Relaxed structures from a DFT study of Au on Mo's site at the top of the slip by 1/2[11-1] on (112) in Mo (Im-3m)

They can include metastable forms and reference structures, such as a clean host or a free molecule. Learned potentials proposed many of the starting structures, and made any amorphous part.

A guest at one site (AuMo101), relaxed in r2SCAN with the slip held:
102
Lattice="0 -8.9119 0 8.1861 4.4559 0 0.6458 -2.228 22.0509" pbc="T T T"
Mo 0.911 -6.685 0.547
Mo 3.637 -6.683 0.544
Mo 0.91 -2.228 0.545
Mo 3.637 -2.229 0.544
Mo 6.366 -2.228 0.544
Mo 6.368 2.23 0.545
Mo 1.819 -4.456 1.829
Mo 4.55 -4.456 1.835
Mo 7.275 -4.456 1.831
Mo 1.819 -0.001 1.833
Mo 4.546 0.001 1.829
Mo 7.278 0.001 1.832
Mo 2.73 -6.685 3.122
Mo 2.73 -2.227 3.121
Mo 5.459 -2.227 3.12
Mo 8.184 -2.229 3.118
Mo 5.458 2.227 3.121
Mo 8.184 2.23 3.118
Mo 0.907 -8.912 4.407
Mo 0.908 -4.456 4.406
Mo 3.636 -4.455 4.399
Mo 6.372 -4.456 4.425
Mo 3.644 0 4.394
Mo 6.363 0 4.402
Mo 1.819 -6.684 5.693
Mo 4.547 -6.684 5.7
Mo 1.819 -2.228 5.694
Mo 4.547 -2.229 5.701
Mo 7.277 -2.239 5.693
Mo 7.278 2.239 5.693
Mo 2.747 -0.001 6.937
Mo 8.178 0 6.939
Mo 2.724 -4.457 6.956
Mo 5.416 -4.456 6.967
Mo 8.205 -4.455 7.001
Mo 5.474 0 6.973
Mo 6.383 -2.241 8.25
Mo 6.38 2.24 8.248
Mo 3.631 -6.719 8.276
Mo 0.899 -6.637 8.264
Mo 0.904 -2.273 8.259
Mo 3.632 -2.194 8.274
Au 1.86 -8.913 9.524
Mo 1.804 -4.455 9.513
Mo 4.481 -4.455 9.531
Mo 7.124 -4.463 9.54
Mo 4.72 0.004 9.522
Mo 7.297 0.002 9.555
Mo 1.526 -6.662 11.028
Mo 1.515 -2.251 11.028
Mo 7.031 -2.225 11.041
Mo 7.032 2.224 11.046
Mo 4.302 -6.634 11.057
Mo 4.298 -2.276 11.056
Mo 2.473 -8.91 12.288
Mo 2.467 -4.456 12.333
Mo 5.204 -4.456 12.317
Mo 7.92 -4.456 12.338
Mo 5.17 -0.001 12.284
Mo 7.929 -0.001 12.328
Mo 0.65 -6.684 13.597
Mo 3.373 -6.683 13.6
Mo 6.101 -6.69 13.615
Mo 0.649 -2.228 13.599
Mo 3.373 -2.228 13.599
Mo 6.101 -2.222 13.613
Mo 1.56 -8.912 14.873
Mo 1.556 -4.456 14.878
Mo 4.288 -4.456 14.882
Mo 7.014 -4.454 14.875
Mo 4.278 -0.001 14.861
Mo 7.008 0 14.869
Mo 2.465 -6.684 16.162
Mo 5.194 -6.682 16.163
Mo 2.464 -2.228 16.162
Mo 5.192 -2.229 16.162
Mo 7.924 -2.229 16.166
Mo 7.923 2.228 16.167
Mo 0.646 -8.912 17.447
Mo 3.376 -8.911 17.449
Mo 0.644 -4.456 17.448
Mo 6.103 -0.001 17.45
Mo 3.375 -4.456 17.451
Mo 6.104 -4.456 17.456
Mo 1.555 -6.684 18.739
Mo 4.284 -6.685 18.738
Mo 7.014 -6.684 18.739
Mo 1.556 -2.228 18.738
Mo 4.284 -2.228 18.738
Mo 7.012 -2.227 18.737
Mo 2.463 -8.91 20.023
Mo 2.465 -4.456 20.025
Mo 5.193 -4.457 20.023
Mo 7.924 -4.457 20.025
Mo 5.194 0 20.023
Mo 7.923 0 20.024
Mo 0.645 -6.684 21.308
Mo 3.375 -6.684 21.309
Mo 6.102 -6.685 21.31
Mo 0.646 -2.228 21.312
Mo 3.374 -2.227 21.309
Mo 6.105 -2.228 21.312

A guest at one site (AuMo101), relaxed in r2SCAN with the slip held:
102
Lattice="0 -8.9119 0 8.1861 4.4559 0 0.6458 -2.228 22.0509" pbc="T T T"
Mo 0.912 -6.685 0.545
Mo 3.638 -6.684 0.54
Mo 0.908 -2.228 0.542
Mo 3.639 -2.227 0.546
Mo 6.364 -2.228 0.542
Mo 6.369 2.229 0.544
Mo 1.82 -4.457 1.831
Mo 4.546 -4.458 1.828
Mo 7.277 -4.455 1.828
Mo 1.82 0 1.833
Mo 4.547 0.002 1.829
Mo 7.277 0 1.828
Mo 2.727 -6.684 3.117
Mo 2.729 -2.229 3.115
Mo 5.466 -2.228 3.128
Mo 8.179 -2.227 3.11
Mo 5.454 2.228 3.117
Mo 8.189 2.227 3.12
Mo 0.91 -8.916 4.404
Mo 0.91 -4.451 4.404
Mo 3.64 -4.452 4.4
Mo 6.366 -4.451 4.402
Mo 3.64 -0.005 4.4
Mo 6.364 -0.004 4.402
Mo 1.828 -6.685 5.648
Mo 4.552 -6.684 5.695
Mo 1.821 -2.227 5.692
Mo 4.524 -2.228 5.691
Mo 7.301 -2.228 5.718
Mo 7.26 2.228 5.676
Mo 5.464 -4.451 6.947
Mo 5.464 -0.004 6.948
Mo 2.728 -4.487 6.979
Mo 8.181 -4.493 6.956
Mo 2.727 0.031 6.978
Mo 8.18 0.035 6.952
Mo 3.636 -2.228 8.243
Mo 6.288 -2.228 8.231
Au 0.88 -6.684 8.346
Mo 3.709 -6.683 8.251
Mo 0.927 -2.228 8.256
Mo 6.389 2.227 8.264
Mo 4.52 -4.446 9.547
Mo 7.25 -4.427 9.494
Mo 4.518 -0.014 9.546
Mo 7.247 -0.031 9.498
Mo 1.879 -8.975 9.578
Mo 1.872 -4.386 9.573
Mo 1.621 -6.679 11.027
Mo 4.262 -2.229 11.031
Mo 6.98 -2.23 11.045
Mo 7.036 2.229 11.016
Mo 4.292 -6.687 11.052
Mo 1.513 -2.229 11.082
Mo 2.464 -8.902 12.315
Mo 2.465 -4.468 12.316
Mo 5.195 -4.464 12.328
Mo 7.92 -4.445 12.315
Mo 5.199 0.007 12.328
Mo 7.918 -0.008 12.315
Mo 0.651 -6.684 13.59
Mo 3.379 -6.685 13.612
Mo 6.108 -6.683 13.605
Mo 0.643 -2.228 13.616
Mo 3.37 -2.228 13.61
Mo 6.096 -2.227 13.597
Mo 1.554 -8.907 14.877
Mo 1.552 -4.46 14.877
Mo 4.285 -4.454 14.879
Mo 7.015 -4.453 14.877
Mo 4.284 -0.001 14.877
Mo 7.014 -0.006 14.879
Mo 2.464 -6.683 16.161
Mo 5.197 -6.685 16.165
Mo 2.465 -2.227 16.164
Mo 5.193 -2.23 16.164
Mo 7.922 -2.227 16.157
Mo 7.92 2.228 16.163
Mo 0.645 -8.912 17.45
Mo 3.375 -8.912 17.453
Mo 0.646 -4.456 17.451
Mo 3.374 -4.457 17.452
Mo 6.103 -4.455 17.452
Mo 6.103 0 17.45
Mo 1.555 -6.684 18.737
Mo 4.284 -6.684 18.737
Mo 7.013 -6.685 18.739
Mo 1.555 -2.228 18.736
Mo 4.285 -2.228 18.738
Mo 7.013 -2.227 18.739
Mo 2.464 -8.911 20.023
Mo 2.465 -4.456 20.024
Mo 5.193 -4.457 20.024
Mo 7.924 -4.455 20.025
Mo 5.193 0 20.027
Mo 7.922 0 20.023
Mo 0.645 -6.684 21.311
Mo 3.374 -6.683 21.307
Mo 6.105 -6.683 21.308
Mo 0.646 -2.227 21.31
Mo 3.373 -2.23 21.307
Mo 6.103 -2.228 21.308

A guest at one site (AuMo101), relaxed in r2SCAN with the slip held:
102
Lattice="0 -8.9119 0 8.1861 4.4559 0 0.6458 -2.228 22.0509" pbc="T T T"
Mo 0.908 -6.685 0.541
Mo 3.64 -6.684 0.545
Mo 0.909 -2.227 0.542
Mo 3.638 -2.228 0.545
Mo 6.367 -2.227 0.541
Mo 6.367 2.228 0.541
Mo 1.817 -4.456 1.832
Mo 4.548 -4.457 1.827
Mo 7.285 -4.456 1.844
Mo 1.814 0.001 1.823
Mo 4.55 0 1.818
Mo 7.272 0 1.831
Mo 2.729 -6.68 3.112
Mo 2.73 -2.232 3.112
Mo 5.461 -2.233 3.113
Mo 8.182 -2.234 3.114
Mo 5.461 2.233 3.113
Mo 8.182 2.235 3.113
Mo 3.652 0.001 4.343
Mo 0.927 -8.914 4.438
Mo 0.894 -4.455 4.39
Mo 3.644 -4.456 4.4
Mo 6.338 -4.456 4.414
Mo 6.374 -0.001 4.405
Mo 4.546 -6.717 5.711
Mo 1.813 -6.627 5.663
Mo 1.816 -2.283 5.664
Mo 4.544 -2.196 5.709
Mo 7.285 -2.233 5.686
Mo 7.284 2.232 5.686
Mo 8.112 -4.456 6.949
Mo 2.735 -4.455 6.963
Mo 5.441 -4.456 6.971
Au 2.724 0.001 6.992
Mo 5.528 -0.001 6.968
Mo 8.205 -0.001 6.979
Mo 0.915 -6.713 8.226
Mo 0.909 -2.199 8.226
Mo 3.645 -6.628 8.29
Mo 3.649 -2.281 8.292
Mo 6.354 -2.23 8.263
Mo 6.357 2.228 8.264
Mo 1.849 -4.454 9.538
Mo 7.289 -4.452 9.539
Mo 4.513 0 9.486
Mo 7.321 -0.001 9.536
Mo 1.764 -8.915 9.591
Mo 4.552 -4.458 9.569
Mo 1.548 -6.693 11.035
Mo 4.297 -6.706 11.038
Mo 1.556 -2.22 11.037
Mo 4.293 -2.208 11.038
Mo 7.007 -2.227 11.043
Mo 7.003 2.232 11.042
Mo 2.461 -8.912 12.336
Mo 2.471 -4.457 12.307
Mo 5.192 -4.455 12.337
Mo 7.924 -4.456 12.321
Mo 5.189 0.002 12.307
Mo 7.924 -0.001 12.314
Mo 0.644 -6.682 13.608
Mo 3.374 -6.684 13.605
Mo 6.105 -6.686 13.61
Mo 0.644 -2.231 13.607
Mo 3.376 -2.226 13.605
Mo 6.104 -2.227 13.608
Mo 1.554 -8.911 14.879
Mo 1.557 -4.455 14.875
Mo 4.286 -4.456 14.879
Mo 7.013 -4.457 14.881
Mo 4.286 -0.001 14.883
Mo 7.01 0 14.874
Mo 2.464 -6.683 16.163
Mo 5.192 -6.684 16.163
Mo 2.464 -2.229 16.163
Mo 5.194 -2.228 16.164
Mo 7.923 -2.228 16.165
Mo 7.924 2.227 16.166
Mo 0.645 -4.457 17.448
Mo 0.646 -8.911 17.453
Mo 3.374 -8.911 17.452
Mo 3.373 -4.456 17.45
Mo 6.104 -4.457 17.451
Mo 6.105 0 17.452
Mo 1.555 -6.684 18.737
Mo 4.285 -6.684 18.738
Mo 7.013 -6.685 18.738
Mo 1.556 -2.227 18.739
Mo 4.284 -2.228 18.737
Mo 7.011 -2.227 18.739
Mo 2.465 -8.913 20.026
Mo 2.465 -4.455 20.022
Mo 5.193 -4.458 20.022
Mo 7.923 -4.456 20.023
Mo 5.192 0.002 20.023
Mo 7.924 0.001 20.024
Mo 0.647 -6.683 21.309
Mo 3.374 -6.684 21.308
Mo 6.104 -6.683 21.312
Mo 0.643 -2.228 21.308
Mo 3.374 -2.229 21.31
Mo 6.104 -2.229 21.307

A guest at one site (AuMo101), relaxed in r2SCAN with the slip held:
102
Lattice="0 -8.9119 0 8.1861 4.4559 0 0.6458 -2.228 22.0509" pbc="T T T"
Au 0.911 -6.683 0.54
Mo 3.71 -6.684 0.546
Mo 0.908 -2.228 0.544
Mo 3.628 -2.228 0.539
Mo 6.296 -2.229 0.542
Mo 6.377 2.228 0.552
Mo 4.535 -4.458 1.841
Mo 7.282 -4.422 1.815
Mo 4.534 0.001 1.839
Mo 7.283 -0.033 1.817
Mo 1.826 -4.397 1.862
Mo 1.827 -0.059 1.863
Mo 2.705 -6.683 3.088
Mo 2.743 -2.228 3.138
Mo 5.451 -2.228 3.123
Mo 5.489 2.228 3.112
Mo 8.182 2.227 3.128
Mo 8.174 -2.229 3.186
Mo 0.908 -8.917 4.417
Mo 0.909 -4.451 4.417
Mo 3.643 -4.463 4.412
Mo 6.363 -4.461 4.412
Mo 3.644 0.007 4.413
Mo 6.363 0.005 4.411
Mo 1.826 -6.684 5.702
Mo 4.539 -6.684 5.681
Mo 1.821 -2.228 5.694
Mo 4.553 -2.228 5.695
Mo 7.272 -2.228 5.709
Mo 7.276 2.228 5.7
Mo 2.729 -4.458 6.968
Mo 5.457 -4.454 6.969
Mo 8.185 -4.455 6.967
Mo 2.73 0.001 6.97
Mo 5.457 0 6.97
Mo 8.186 -0.001 6.965
Mo 0.912 -6.685 8.255
Mo 3.644 -6.682 8.255
Mo 0.908 -2.228 8.258
Mo 3.634 -2.228 8.257
Mo 6.366 -2.228 8.26
Mo 6.366 2.227 8.25
Mo 1.818 -8.909 9.532
Mo 1.819 -4.457 9.536
Mo 4.545 -4.456 9.534
Mo 7.276 -4.458 9.539
Mo 4.552 -0.003 9.539
Mo 7.276 0.004 9.535
Mo 1.551 -6.683 11.039
Mo 4.28 -6.68 11.037
Mo 1.561 -2.228 11.037
Mo 4.287 -2.231 11.036
Mo 7.009 -2.225 11.038
Mo 7.016 2.224 11.038
Mo 2.466 -8.913 12.313
Mo 2.463 -4.454 12.318
Mo 5.195 -4.456 12.316
Mo 7.924 -4.457 12.316
Mo 5.189 -0.001 12.32
Mo 7.924 0.001 12.317
Mo 0.645 -6.685 13.605
Mo 3.374 -6.682 13.601
Mo 6.104 -6.683 13.602
Mo 0.645 -2.227 13.606
Mo 3.375 -2.231 13.602
Mo 6.104 -2.228 13.603
Mo 1.558 -8.912 14.874
Mo 1.555 -4.456 14.873
Mo 4.287 -4.456 14.878
Mo 7.009 -4.456 14.876
Mo 4.284 0 14.87
Mo 7.012 0 14.874
Mo 2.466 -6.683 16.163
Mo 5.193 -6.685 16.159
Mo 2.466 -2.228 16.163
Mo 5.193 -2.228 16.16
Mo 7.922 -2.23 16.16
Mo 7.923 2.23 16.159
Mo 0.638 -8.912 17.441
Mo 3.377 -8.912 17.436
Mo 3.375 -4.456 17.446
Mo 6.099 0 17.45
Mo 0.644 -4.455 17.452
Mo 6.114 -4.457 17.464
Mo 1.557 -6.68 18.73
Mo 4.289 -6.678 18.733
Mo 7.007 -6.675 18.734
Mo 1.556 -2.233 18.731
Mo 4.289 -2.233 18.734
Mo 7.007 -2.236 18.733
Mo 2.478 -8.912 19.951
Mo 2.471 -4.455 20.017
Mo 5.163 -4.455 20.035
Mo 5.199 0 20.022
Mo 7.907 -0.001 20.007
Mo 7.945 -4.457 20.059
Mo 3.369 -6.718 21.327
Mo 6.116 -6.684 21.303
Mo 0.64 -6.623 21.279
Mo 0.64 -2.287 21.279
Mo 3.367 -2.194 21.327
Mo 6.116 -2.229 21.304

A guest at one site (AuMo101), relaxed in r2SCAN with the slip held:
102
Lattice="0 -8.9119 0 8.1861 4.4559 0 0.6458 -2.228 22.0509" pbc="T T T"
Mo 6.373 -2.193 0.528
Mo 6.374 2.194 0.528
Mo 0.917 -6.745 0.577
Mo 3.625 -6.683 0.552
Mo 0.916 -2.168 0.576
Mo 3.626 -2.229 0.554
Mo 1.797 -4.455 1.799
Mo 4.58 -4.456 1.823
Mo 7.271 -4.457 1.84
Mo 1.834 0.001 1.849
Mo 4.542 0 1.836
Mo 7.263 -0.001 1.9
Mo 2.735 -6.676 3.125
Mo 2.734 -2.236 3.125
Mo 5.454 -2.234 3.125
Mo 8.184 -2.233 3.128
Mo 5.453 2.234 3.124
Mo 8.185 2.234 3.128
Mo 0.912 -8.913 4.407
Mo 0.915 -4.456 4.417
Mo 3.628 -4.455 4.394
Mo 6.366 -4.456 4.413
Mo 3.643 0 4.409
Mo 6.365 0.001 4.422
Mo 1.82 -6.682 5.697
Mo 4.548 -6.685 5.698
Mo 1.819 -2.229 5.697
Mo 4.548 -2.227 5.698
Mo 7.276 -2.229 5.695
Mo 7.276 2.228 5.694
Mo 2.732 -4.457 6.965
Mo 5.456 -4.455 6.963
Mo 8.186 -4.456 6.968
Mo 2.728 0.001 6.968
Mo 5.458 0 6.971
Mo 8.183 0 6.967
Mo 0.909 -6.684 8.252
Mo 3.639 -6.682 8.255
Mo 0.912 -2.229 8.253
Mo 3.635 -2.23 8.256
Mo 6.367 -2.23 8.261
Mo 6.367 2.232 8.259
Mo 1.822 -8.911 9.532
Mo 1.816 -4.457 9.533
Mo 4.542 -4.455 9.535
Mo 7.277 -4.459 9.534
Mo 4.55 0.001 9.532
Mo 7.28 0.001 9.536
Mo 1.552 -6.685 11.035
Mo 4.282 -6.684 11.038
Mo 1.555 -2.225 11.036
Mo 4.29 -2.229 11.036
Mo 7.015 -2.227 11.037
Mo 7.01 2.227 11.038
Mo 2.465 -8.916 12.312
Mo 2.465 -4.453 12.31
Mo 5.196 -4.454 12.314
Mo 7.92 -4.455 12.318
Mo 5.193 -0.001 12.315
Mo 7.923 0 12.318
Mo 0.648 -6.684 13.603
Mo 3.374 -6.684 13.6
Mo 6.103 -6.685 13.603
Mo 0.646 -2.228 13.602
Mo 3.376 -2.229 13.607
Mo 6.1 -2.226 13.605
Mo 1.556 -8.912 14.876
Mo 1.556 -4.455 14.875
Mo 4.284 -4.457 14.872
Mo 7.013 -4.455 14.873
Mo 4.284 0.001 14.872
Mo 7.012 -0.002 14.873
Mo 2.467 -6.685 16.148
Mo 5.189 -6.684 16.162
Mo 2.466 -2.228 16.158
Mo 5.204 -2.229 16.176
Mo 7.917 -2.228 16.154
Mo 7.92 2.229 16.163
Mo 0.647 -8.918 17.443
Mo 3.379 -8.918 17.447
Mo 0.648 -4.451 17.442
Mo 3.378 -4.45 17.445
Mo 6.098 -4.448 17.446
Mo 6.097 -0.008 17.445
Mo 1.569 -6.683 18.67
Mo 4.29 -6.684 18.735
Mo 6.998 -6.685 18.721
Mo 1.561 -2.227 18.73
Mo 4.252 -2.228 18.747
Mo 7.034 -2.229 18.771
Mo 2.458 -8.878 20.042
Mo 2.459 -4.491 20.042
Mo 5.206 -4.455 20.016
Mo 7.916 -4.516 19.995
Mo 5.207 -0.001 20.018
Mo 7.915 0.061 19.994
Au 0.646 -6.684 21.311
Mo 3.446 -6.683 21.313
Mo 6.111 -6.684 21.318
Mo 0.646 -2.228 21.311
Mo 3.366 -2.228 21.303
Mo 6.032 -2.229 21.309
